Relaxed structures from a DFT study of interstitial He at the I3 (T2) stacking fault on (0001) in Si (P63/mmc)

They can include metastable forms, forms that only their symmetry keeps from distorting, and reference structures, such as a clean host or a free molecule. Many lattices were held, and may come from another functional. Learned potentials proposed many of the starting structures, and made any amorphous part.

A periodic cell with the fault and a point defect at one site (1 He and 240 Si atoms), relaxed in r2SCAN:
241
Lattice="11.487 -6.632 0 0 13.264 0 0 0 31.6319" pbc="T T T"
Si 9.552 -3.304 0.036
Si 0 0 0.016
Si 3.829 0 0.015
Si 7.657 0.004 0.024
Si 11.485 -0.003 0.024
Si 1.914 3.316 0.016
Si 5.764 3.328 0.036
Si 9.576 3.316 0.024
Si 3.831 6.629 0.024
Si 7.66 6.636 0.024
Si 1.915 9.925 0.035
Si 5.74 9.948 0.023
Si 5.743 -3.317 2.393
Si 9.569 -3.314 2.401
Si 0 -0.001 2.386
Si 3.83 -0.001 2.385
Si 7.658 0 2.393
Si 1.916 3.316 2.386
Si 5.749 3.318 2.401
Si 9.574 3.315 2.393
Si 0 6.631 2.393
Si 3.831 6.631 2.393
Si 7.659 6.633 2.393
Si 1.915 9.942 2.401
Si 7.656 -4.422 3.195
Si 1.915 -1.105 3.187
Si 5.743 -1.105 3.19
Si 9.573 -1.103 3.196
Si 0.002 2.211 3.188
Si 3.83 2.21 3.188
Si 7.662 2.21 3.196
Si 1.916 5.525 3.191
Si 5.746 5.529 3.196
Si 9.574 5.527 3.191
Si -0.001 8.84 3.196
Si 3.831 8.84 3.195
Si 7.659 -4.422 5.563
Si 1.916 -1.106 5.557
Si 5.745 -1.106 5.56
Si 9.574 -1.105 5.564
Si 0.002 2.211 5.558
Si 3.83 2.21 5.558
Si 7.661 2.21 5.564
Si 1.916 5.526 5.56
Si 5.745 5.527 5.564
Si 9.574 5.526 5.56
Si 0.001 8.842 5.564
Si 3.831 8.841 5.563
Si 5.744 -3.316 6.361
Si 9.574 -3.317 6.359
Si 0.001 0 6.358
Si 3.83 -0.001 6.358
Si 7.658 -0.001 6.361
Si 1.916 3.315 6.358
Si 5.744 3.315 6.359
Si 9.574 3.316 6.362
Si 0.002 6.631 6.362
Si 3.83 6.631 6.362
Si 7.66 6.631 6.362
Si 1.916 9.948 6.36
Si 5.745 -3.316 8.729
Si 9.574 -3.316 8.728
Si 0.001 0 8.727
Si 3.83 0 8.727
Si 7.659 -0.001 8.73
Si 1.916 3.316 8.727
Si 5.744 3.315 8.728
Si 9.574 3.316 8.73
Si 0.002 6.632 8.73
Si 3.83 6.631 8.73
Si 7.66 6.631 8.73
Si 1.916 9.948 8.728
Si 7.66 -4.422 9.527
Si 1.916 -1.105 9.527
Si 5.744 -1.105 9.527
Si 9.574 -1.106 9.527
Si 0.002 2.21 9.527
Si 3.83 2.21 9.526
Si 7.659 2.21 9.527
Si 1.916 5.526 9.528
Si 5.745 5.526 9.528
Si 9.575 5.527 9.528
Si 0.002 8.843 9.528
Si 3.83 8.842 9.527
Si 7.659 -4.422 11.897
Si 1.916 -1.106 11.897
Si 5.745 -1.105 11.898
Si 9.574 -1.106 11.898
Si 0.001 2.21 11.897
Si 3.83 2.211 11.897
Si 7.659 2.211 11.898
Si 1.916 5.526 11.898
Si 5.745 5.526 11.898
Si 9.574 5.526 11.898
Si 0.002 8.842 11.898
Si 3.83 8.842 11.898
Si 5.745 -3.316 12.692
Si 9.574 -3.317 12.692
Si 0.002 0 12.692
Si 3.83 0 12.692
Si 7.659 0 12.692
Si 1.916 3.315 12.692
Si 5.745 3.316 12.692
Si 9.574 3.315 12.692
Si 0.001 6.631 12.692
Si 3.83 6.631 12.692
Si 7.66 6.632 12.692
Si 1.916 9.948 12.692
Si 5.744 -3.315 15.043
Si 9.574 -3.316 15.042
Si 0.001 0.001 15.043
Si 3.83 0.001 15.042
Si 7.659 0.001 15.043
Si 1.915 3.316 15.043
Si 5.744 3.317 15.043
Si 9.573 3.317 15.043
Si 0.001 6.632 15.043
Si 3.83 6.633 15.043
Si 7.659 6.633 15.043
Si 1.915 9.949 15.043
Si 9.574 -5.526 15.836
Si 3.83 -2.21 15.836
Si 7.659 -2.21 15.836
Si 1.915 1.106 15.837
Si 5.744 1.106 15.836
Si 9.573 1.106 15.837
Si 0.001 4.421 15.837
Si 3.829 4.422 15.836
Si 7.659 4.422 15.836
Si 1.915 7.738 15.837
Si 5.744 7.738 15.836
Si 0.001 11.054 15.837
Si 9.573 -5.526 18.208
Si 3.828 -2.209 18.208
Si 7.658 -2.21 18.208
Si 1.914 1.106 18.209
Si 5.743 1.107 18.208
Si 9.572 1.106 18.209
Si 0 4.422 18.209
Si 3.828 4.422 18.208
Si 7.657 4.422 18.208
Si 1.914 7.739 18.208
Si 5.743 7.738 18.209
Si 0 11.055 18.209
Si 5.743 -3.314 19.001
Si 9.573 -3.315 19.003
Si 0 0.001 19.003
Si 3.829 0.001 19.003
Si 7.657 0.001 19.001
Si 1.915 3.317 19.003
Si 5.743 3.317 19.002
Si 9.572 3.317 19.002
Si 0 6.633 19.002
Si 3.829 6.633 19.002
Si 7.658 6.633 19.001
Si 1.915 9.949 19.003
Si 5.742 -3.314 21.351
Si 9.572 -3.315 21.354
Si -0.001 0.001 21.354
Si 3.827 0.001 21.355
Si 7.656 0.001 21.352
Si 11.486 0 21.352
Si 1.913 3.317 21.355
Si 5.741 3.318 21.354
Si 9.571 3.318 21.352
Si 3.827 6.633 21.352
Si 7.658 6.633 21.352
Si 1.913 9.949 21.354
Si 7.656 -4.42 22.145
Si 5.742 -1.104 22.148
Si 9.571 -1.103 22.145
Si 7.657 2.212 22.145
Si 11.485 2.211 22.145
Si 1.913 5.528 22.149
Si 5.743 5.53 22.145
Si 9.572 5.528 22.148
Si 3.829 8.843 22.145
Si 1.913 -1.104 22.15
Si -0.001 2.211 22.151
Si 3.828 2.212 22.15
Si 7.655 -4.42 24.514
Si 1.914 -1.104 24.522
Si 5.742 -1.104 24.519
Si 9.57 -1.102 24.515
Si 0 2.211 24.522
Si 3.828 2.211 24.522
Si 7.659 2.212 24.514
Si 11.484 2.21 24.515
Si 1.913 5.527 24.519
Si 5.744 5.53 24.515
Si 9.573 5.528 24.519
Si 3.83 8.842 24.514
Si 11.486 -6.632 25.323
Si 5.741 -3.315 25.316
Si 9.567 -3.313 25.309
Si 3.829 0 25.323
Si 7.656 0.002 25.317
Si 11.485 0 25.317
Si 1.914 3.317 25.323
Si 5.746 3.32 25.308
Si 9.572 3.317 25.317
Si 3.828 6.632 25.316
Si 7.657 6.634 25.316
Si 1.913 9.944 25.308
Si 9.552 -3.304 27.674
Si 0 0 27.694
Si 3.829 0 27.693
Si 7.656 0.004 27.686
Si 11.484 -0.002 27.686
Si 1.915 3.317 27.694
Si 5.763 3.329 27.674
Si 9.575 3.317 27.686
Si 3.83 6.63 27.685
Si 7.659 6.636 27.686
Si 1.913 9.925 27.673
Si 5.739 9.948 27.685
Si 7.652 -4.419 28.485
Si 11.453 -4.401 28.479
Si 5.744 -1.105 28.486
Si 9.567 -1.101 28.486
Si 3.864 2.231 28.479
Si 7.663 2.213 28.486
Si 11.485 2.206 28.486
Si 1.914 5.529 28.486
Si 5.747 5.532 28.486
Si 9.571 5.527 28.486
Si 3.83 8.838 28.486
Si 1.915 12.12 28.478
He 1.914 1.102 29.67
Si 7.653 -4.419 30.855
Si 11.453 -4.401 30.863
Si 5.746 -1.106 30.855
Si 9.569 -1.101 30.855
Si 3.863 2.231 30.863
Si 7.664 2.213 30.856
Si 1.915 5.528 30.855
Si 5.748 5.531 30.855
Si 9.572 5.526 30.855
Si -0.001 8.837 30.855
Si 3.831 8.837 30.855
Si 1.915 12.119 30.862

A periodic cell with the fault and a point defect at one site (1 He and 240 Si atoms), relaxed in r2SCAN:
241
Lattice="11.487 -6.632 0 0 13.264 0 0 0 31.6319" pbc="T T T"
Si 5.747 -3.319 0.021
Si 9.573 -3.317 0.013
Si 0.004 -0.004 0.028
Si 3.834 -0.004 0.029
Si 7.663 -0.002 0.021
Si 1.92 3.313 0.028
Si 5.753 3.315 0.013
Si 9.579 3.313 0.022
Si 0.004 6.628 0.021
Si 3.835 6.627 0.021
Si 7.664 6.63 0.021
Si 1.92 9.939 0.013
Si 9.558 -3.307 2.379
Si 0.005 -0.003 2.399
Si 3.834 -0.002 2.4
Si 7.661 0.001 2.391
Si 1.919 3.314 2.399
Si 5.768 3.325 2.379
Si 9.581 3.313 2.391
Si 0.003 6.627 2.391
Si 3.836 6.626 2.391
Si 7.664 6.633 2.391
Si 1.92 9.922 2.379
Si 5.745 9.945 2.391
Si 7.658 -4.422 3.191
Si 11.458 -4.404 3.184
Si 5.75 -1.109 3.191
Si 9.573 -1.103 3.191
Si 3.868 2.228 3.184
Si 7.669 2.21 3.191
Si 1.92 5.526 3.191
Si 5.753 5.528 3.191
Si 9.576 5.524 3.191
Si 0.004 8.835 3.191
Si 3.836 8.834 3.191
Si 1.92 12.117 3.184
He 1.92 1.103 4.378
Si 7.658 -4.421 5.561
Si 11.458 -4.403 5.568
Si 5.75 -1.108 5.56
Si 9.573 -1.102 5.56
Si 3.868 2.228 5.567
Si 7.668 2.211 5.561
Si 1.92 5.527 5.561
Si 5.753 5.529 5.561
Si 9.576 5.525 5.561
Si 0.004 8.835 5.561
Si 3.836 8.836 5.561
Si 1.919 12.117 5.568
Si 5.745 -3.318 6.361
Si 9.557 -3.305 6.373
Si 0.004 -0.001 6.353
Si 3.834 -0.002 6.352
Si 7.661 0.002 6.361
Si 1.919 3.315 6.353
Si 5.768 3.326 6.373
Si 9.581 3.314 6.361
Si 0.003 6.627 6.361
Si 3.836 6.627 6.361
Si 7.664 6.634 6.361
Si 1.919 9.923 6.373
Si 5.747 -3.316 8.73
Si 9.573 -3.314 8.738
Si 0.004 -0.001 8.723
Si 3.833 -0.001 8.722
Si 7.662 0.001 8.73
Si 1.919 3.316 8.723
Si 5.752 3.318 8.738
Si 9.578 3.315 8.73
Si 0.004 6.63 8.73
Si 3.834 6.631 8.73
Si 7.663 6.633 8.73
Si 1.919 9.942 8.738
Si 7.66 -4.422 9.532
Si 1.919 -1.105 9.524
Si 5.747 -1.105 9.527
Si 9.576 -1.103 9.532
Si 0.005 2.21 9.524
Si 3.833 2.21 9.524
Si 7.665 2.21 9.532
Si 1.919 5.525 9.527
Si 5.749 5.529 9.532
Si 9.578 5.527 9.527
Si 0.003 8.84 9.532
Si 3.835 8.84 9.532
Si 7.661 -4.422 11.901
Si 1.918 -1.105 11.896
Si 5.747 -1.105 11.898
Si 9.576 -1.104 11.901
Si 0.004 2.21 11.896
Si 3.833 2.21 11.896
Si 7.663 2.21 11.901
Si 1.918 5.526 11.898
Si 5.748 5.528 11.902
Si 9.577 5.527 11.898
Si 0.003 8.842 11.901
Si 3.834 8.842 11.902
Si 5.747 -3.315 12.695
Si 9.577 -3.316 12.693
Si 0.004 0 12.692
Si 3.832 0 12.692
Si 7.661 0 12.694
Si 1.918 3.315 12.691
Si 5.747 3.316 12.693
Si 9.576 3.317 12.695
Si 0.004 6.631 12.695
Si 3.832 6.631 12.695
Si 7.662 6.632 12.695
Si 1.918 9.948 12.693
Si 5.748 -3.316 15.045
Si 9.577 -3.316 15.044
Si 0.005 0 15.043
Si 3.833 0 15.043
Si 7.662 0 15.045
Si 1.919 3.316 15.043
Si 5.747 3.316 15.044
Si 9.577 3.316 15.045
Si 0.005 6.632 15.045
Si 3.833 6.632 15.045
Si 7.663 6.632 15.045
Si 1.919 9.949 15.044
Si 9.577 -5.527 15.838
Si 3.833 -2.21 15.838
Si 7.663 -2.211 15.838
Si 1.919 1.105 15.837
Si 5.747 1.105 15.838
Si 9.576 1.105 15.838
Si 0.004 4.421 15.838
Si 3.833 4.421 15.838
Si 7.661 4.421 15.838
Si 1.919 7.738 15.838
Si 5.748 7.737 15.838
Si 0.004 11.054 15.838
Si 9.577 -5.527 18.21
Si 3.833 -2.211 18.21
Si 7.663 -2.212 18.21
Si 1.919 1.105 18.209
Si 5.748 1.105 18.21
Si 9.577 1.105 18.21
Si 0.005 4.42 18.21
Si 3.833 4.421 18.21
Si 7.662 4.42 18.21
Si 1.919 7.737 18.21
Si 5.748 7.736 18.21
Si 0.005 11.053 18.21
Si 5.748 -3.317 19.003
Si 9.577 -3.317 19.004
Si 0.005 0 19.004
Si 3.833 0 19.004
Si 7.662 -0.001 19.004
Si 1.919 3.315 19.004
Si 5.748 3.315 19.004
Si 9.577 3.315 19.004
Si 0.004 6.631 19.003
Si 3.834 6.631 19.004
Si 7.663 6.631 19.004
Si 1.919 9.948 19.004
Si 5.748 -3.317 21.354
Si 9.577 -3.317 21.355
Si 0.004 -0.001 21.354
Si 3.833 -0.001 21.355
Si 7.662 -0.001 21.354
Si 1.919 3.315 21.355
Si 5.747 3.315 21.354
Si 9.577 3.315 21.355
Si 0.004 6.631 21.354
Si 3.833 6.631 21.355
Si 7.662 6.631 21.355
Si 1.919 9.947 21.355
Si 7.662 -4.423 22.149
Si 1.919 -1.106 22.149
Si 5.748 -1.107 22.148
Si 9.577 -1.107 22.149
Si 0.005 2.209 22.149
Si 3.833 2.209 22.149
Si 7.662 2.209 22.149
Si 1.919 5.525 22.148
Si 5.748 5.525 22.149
Si 9.577 5.525 22.149
Si 0.005 8.841 22.149
Si 3.833 8.841 22.149
Si 7.663 -4.423 24.519
Si 1.919 -1.107 24.52
Si 5.748 -1.107 24.519
Si 9.577 -1.108 24.519
Si 0.005 2.209 24.52
Si 3.834 2.209 24.52
Si 7.662 2.209 24.519
Si 1.919 5.524 24.519
Si 5.748 5.525 24.519
Si 9.578 5.525 24.519
Si 0.005 8.841 24.519
Si 3.834 8.841 24.519
Si 5.748 -3.318 25.317
Si 9.577 -3.318 25.318
Si 0.005 -0.002 25.319
Si 3.834 -0.002 25.319
Si 7.662 -0.002 25.317
Si 1.919 3.314 25.319
Si 5.748 3.314 25.318
Si 9.577 3.314 25.317
Si 0.005 6.63 25.317
Si 3.833 6.63 25.317
Si 7.663 6.63 25.317
Si 1.919 9.946 25.318
Si 5.748 -3.318 27.685
Si 9.577 -3.319 27.687
Si 0.005 -0.003 27.688
Si 3.833 -0.003 27.688
Si 7.662 -0.003 27.685
Si 1.919 3.312 27.688
Si 5.748 3.313 27.687
Si 9.577 3.314 27.685
Si 0.005 6.628 27.685
Si 3.833 6.628 27.685
Si 7.664 6.629 27.685
Si 1.919 9.946 27.687
Si 7.662 -4.425 28.483
Si 1.92 -1.108 28.489
Si 5.748 -1.108 28.486
Si 9.577 -1.107 28.483
Si 0.005 2.208 28.489
Si 3.834 2.208 28.489
Si 7.664 2.208 28.483
Si 1.919 5.523 28.487
Si 5.749 5.525 28.483
Si 9.578 5.524 28.486
Si 0.004 8.839 28.483
Si 3.835 8.839 28.483
Si 1.92 -1.108 30.859
Si 5.748 -1.108 30.856
Si 9.576 -1.106 30.851
Si 0.006 2.207 30.858
Si 3.834 2.207 30.859
Si 7.666 2.207 30.851
Si 1.919 5.522 30.856
Si 5.75 5.526 30.851
Si 9.579 5.524 30.856
Si 0.004 8.837 30.851
Si 3.836 8.837 30.851
Si 7.66 8.839 30.851
